Relaxed structures from a DFT study of one impact of a neutral 25 eV Ar atom on initially bare Si(100), with buckled dimers (p(2×2)), after adding 13.5 F per nm²; incident along the normal, aimed at a point 0.1 Å from the highest Si atom, on a line that passes 1.30 Å from F 0.8 Å above the top and 1.50 Å from F 0.6 Å above the top

They can include metastable forms, forms that only their symmetry keeps from distorting, and reference structures, such as a clean host or a free molecule. Many lattices were held, and may come from another functional. Learned potentials proposed many of the starting structures, and made any amorphous part.

A slab after an impact (30 F, 32 H and 111 Si atoms), relaxed in r2SCAN with the first 64 atoms held:
173
Lattice="10.8715 10.8715 0 -10.8715 10.8715 0 0 0 24.9" pbc="T T F"
H -1.903 3.509 2
H 3.515 3.532 2.007
H -0.791 4.621 2
H 4.622 4.638 2.007
H -4.622 6.233 2.007
H 0.791 6.251 2
H -3.515 7.339 2.007
H 1.903 7.362 2
H -7.338 8.945 2
H 3.533 8.945 2
H -1.92 8.968 2.007
H 8.951 8.968 2.007
H -6.227 10.056 2
H -0.814 10.074 2.007
H 4.644 10.056 2
H 10.057 10.074 2.007
H -10.057 11.669 2.007
H -4.644 11.687 2
H 0.814 11.669 2.007
H 6.227 11.687 2
H -8.951 12.775 2.007
H -3.533 12.798 2
H 1.92 12.775 2.007
H 7.338 12.798 2
H -1.903 14.381 2
H 3.515 14.404 2.007
H -0.791 15.492 2
H 4.621 15.51 2.007
H -4.622 17.105 2.007
H 0.791 17.123 2
H -3.515 18.211 2.007
H 1.903 18.234 2
Si 0 0 2.928
Si -2.718 2.718 2.928
Si 2.718 2.718 2.928
Si -5.436 5.436 2.928
Si 0 5.436 2.928
Si 5.436 5.436 2.928
Si -8.154 8.154 2.928
Si -2.718 8.154 2.928
Si 2.718 8.154 2.928
Si 8.154 8.154 2.928
Si -5.436 10.872 2.928
Si 0 10.872 2.928
Si 5.436 10.872 2.928
Si -2.718 13.589 2.928
Si 2.718 13.589 2.928
Si 0 16.307 2.928
Si -1.359 1.359 4.287
Si -4.077 4.077 4.287
Si 1.359 4.077 4.287
Si -6.795 6.795 4.287
Si -1.359 6.795 4.287
Si 4.077 6.795 4.287
Si -9.513 9.513 4.287
Si -4.077 9.513 4.287
Si 1.359 9.513 4.287
Si 6.795 9.513 4.287
Si -6.795 12.231 4.287
Si -1.359 12.231 4.287
Si 4.077 12.231 4.287
Si -4.077 14.948 4.287
Si 1.359 14.948 4.287
Si -1.359 17.666 4.287
Si -0.002 2.732 5.648
Si 2.713 5.442 5.631
Si 0.01 8.146 5.562
Si 5.422 8.161 5.647
Si -2.71 10.865 5.631
Si 8.157 10.869 5.629
Si -5.427 13.582 5.576
Si -0.015 13.604 5.644
Si 5.432 13.589 5.587
Si 2.71 16.32 5.637
Si 0.01 19.016 5.569
Si -2.72 5.43 5.693
Si -5.456 8.151 5.656
Si -8.148 10.871 5.698
Si 2.728 10.874 5.696
Si -2.72 16.306 5.7
Si 1.334 6.837 6.939
Si -1.312 9.473 6.904
Si -4.102 12.237 6.94
Si 6.78 12.259 6.942
Si -6.761 14.932 6.912
Si 4.089 14.934 6.93
Si -1.316 20.353 6.906
Si 1.352 1.405 7.031
Si -4.122 6.795 7.036
Si 6.768 6.834 7.035
Si 1.334 12.27 7.015
Si 1.314 17.692 6.956
Si -1.312 4.082 7.069
Si -6.811 9.455 7.086
Si 4.097 9.481 7.08
Si -1.335 14.933 7.081
Si 5.389 5.413 8.327
Si -2.657 8.146 8.278
Si 0.001 10.827 8.291
Si -5.38 10.853 8.342
Si 10.845 10.853 8.294
Si -8.085 13.634 8.334
Si 2.727 13.647 8.329
Si 8.147 13.558 8.346
Si -2.655 19.05 8.315
Si 0.078 5.499 8.391
Si 2.659 8.109 8.395
Si 5.516 10.881 8.365
Si -2.762 13.536 8.362
Si 0.054 16.343 8.406
Si 5.378 16.255 8.37
Si 2.605 18.973 8.433
Si -3.54 9.94 9.48
Si 7.386 10.016 9.534
Si -1.801 11.706 9.488
Si 9.089 11.771 9.539
Si 1.908 4.57 9.591
Si 3.594 6.289 9.592
Si -6.783 12.166 9.643
Si 4.084 12.235 9.595
Si 3.554 17.136 9.616
Si -1.316 6.866 9.735
Si -4.13 14.918 9.666
Si 6.811 14.919 9.703
Si 1.84 15.407 9.659
Si 1.298 9.499 9.753
Si -1.348 17.687 9.754
Si 1.172 20.361 9.779
F 1.38 1.58 10.867
Si -2.97 5.722 10.916
Si 2.561 11.085 10.907
Si -8.498 11.17 10.869
Si -2.903 16.413 10.947
Si -5.478 13.535 10.968
Si 5.331 13.627 10.952
F -4.117 6.85 11.081
Si -0.472 8.635 11.052
Si -0.594 19.454 11.118
F -0.513 3.535 11.283
F -6.223 8.696 11.283
Si -2.169 10.315 11.287
F 1.501 12.225 11.31
F 4.925 8.468 11.466
F -3.955 17.515 11.458
Si 0.885 4.226 11.649
Si 4 7.197 11.695
Si -6.92 7.309 11.655
Si 8.194 9.725 11.694
F 4.365 14.672 11.687
Si 9.167 11.793 11.927
F -4.517 12.662 11.902
F -6.471 14.395 11.883
Si 1.066 15.235 11.88
F 5.962 12.7 12.082
F 0.288 16.608 12.065
F 0.505 5.649 12.242
F -0.003 14.124 12.213
F -2.341 15.679 12.246
F 2.619 7.743 12.253
F 3.235 10.593 12.263
F 2.537 18.578 12.253
F -2.573 5.299 12.397
F -8.143 10.872 12.388
F -0.122 8.279 12.576
F 8.463 13.022 12.642
F -0.108 19.157 12.62
F -0.29 0.8 12.655
F 1.548 3.439 12.841
F 4.593 6.284 12.835
F -6.133 6.627 12.837
F -2.47 10.587 12.828
F 7.53 8.882 12.875
F 2.163 15.205 13.015

A free molecule (2 F and 1 Si atoms), relaxed in r2SCAN:
3
pbc="F F F"
Si 0.516 0.433 0.16
F 0.527 -1.152 -0.079
F -1.043 0.72 -0.081
